Relaxed structures from a DFT study of Cd on Ta's site in TaN (P-6m2)

They can include metastable forms and reference structures, such as a clean host or a free molecule. Learned potentials proposed many of the starting structures, and made any amorphous part.

A periodic cell (CdN48Ta47), relaxed in PBEsol:
96
Lattice="0 -10.1294 0 -8.7723 5.0647 0 0 0 -11.4834" pbc="T T T"
N -4.395 -5.914 -10.053
N -7.31 -0.834 -10.053
N -1.453 -0.849 -10.053
N -2.912 -8.444 -10.049
N -0.004 -8.43 -10.049
N -1.47 -5.918 -10.049
N -7.31 -5.787 -9.962
N -5.844 -3.365 -10.049
N -2.936 -3.379 -10.049
N -0.106 -3.438 -9.962
N -4.378 -0.853 -10.049
N -5.742 1.627 -9.962
Ta -1.462 -7.597 -8.612
Ta -8.769 -5.054 -8.609
Ta -5.851 -5.054 -8.609
Ta -2.931 -5.069 -8.61
Ta -0.011 -5.067 -8.609
Ta -7.31 -2.525 -8.61
Ta -4.386 -2.533 -8.612
Ta -1.469 -2.541 -8.609
Ta -5.837 -0.003 -8.609
Ta -2.917 -0.004 -8.61
Ta -7.31 2.532 -8.64
Ta -4.378 2.524 -8.609
N 0.001 -8.439 -7.173
N -4.386 -5.909 -7.171
N -1.464 -5.91 -7.173
N -5.848 -3.374 -7.173
N -2.926 -3.378 -7.173
N -7.31 -0.844 -7.171
N -4.384 -0.845 -7.173
N -1.462 -0.844 -7.171
N -8.766 1.691 -7.179
N -5.854 1.691 -7.179
N -2.922 1.687 -7.173
N -7.31 4.214 -7.179
Ta -4.387 -7.596 -5.743
Ta -1.462 -7.597 -5.743
Ta -5.847 -5.066 -5.742
Ta -2.924 -5.065 -5.743
Ta -7.31 -2.533 -5.743
Ta -4.386 -2.533 -5.743
Ta -1.461 -2.531 -5.743
Ta -8.77 0 -5.742
Ta -5.85 0 -5.743
Ta -2.924 0 -5.743
Ta -0.001 -0.002 -5.743
Ta -7.31 2.532 -5.742
N 0.001 -8.439 -4.312
N -4.386 -5.909 -4.314
N -1.464 -5.91 -4.312
N -5.848 -3.374 -4.312
N -2.926 -3.378 -4.312
N -7.31 -0.844 -4.314
N -4.384 -0.845 -4.312
N -1.462 -0.844 -4.314
N -8.766 1.691 -4.306
N -5.854 1.691 -4.306
N -2.922 1.687 -4.312
N -7.31 4.214 -4.306
Ta -1.462 -7.597 -2.873
Ta -8.769 -5.054 -2.876
Ta -5.851 -5.054 -2.876
Ta -2.931 -5.069 -2.875
Ta -0.011 -5.067 -2.876
Ta -7.31 -2.525 -2.875
Ta -4.386 -2.533 -2.873
Ta -1.469 -2.541 -2.876
Ta -5.837 -0.003 -2.876
Ta -2.917 -0.004 -2.875
Ta -4.379 2.524 -2.876
Ta -7.31 2.532 -2.844
N -7.31 -5.787 -1.523
N -0.106 -3.438 -1.523
N -5.742 1.627 -1.523
N -2.912 -8.444 -1.436
N -0.004 -8.43 -1.436
N -4.395 -5.914 -1.432
N -1.47 -5.918 -1.436
N -5.844 -3.365 -1.436
N -2.936 -3.379 -1.436
N -4.378 -0.853 -1.436
N -7.31 -0.834 -1.432
N -1.453 -0.849 -1.432
Ta -1.462 -7.597 -0.001
Ta -8.761 -5.06 -0.001
Ta -5.859 -5.06 -0.001
Ta -2.936 -5.072 -0.001
Ta -0.009 -5.058 -0.001
Ta -7.31 -2.519 -0.001
Ta -4.386 -2.533 -0.001
Ta -1.461 -2.544 -0.001
Ta -5.838 0.007 -0.001
Ta -2.912 -0.007 -0.001
Cd -7.31 2.533 -0.001
Ta -4.387 2.52 -0.001
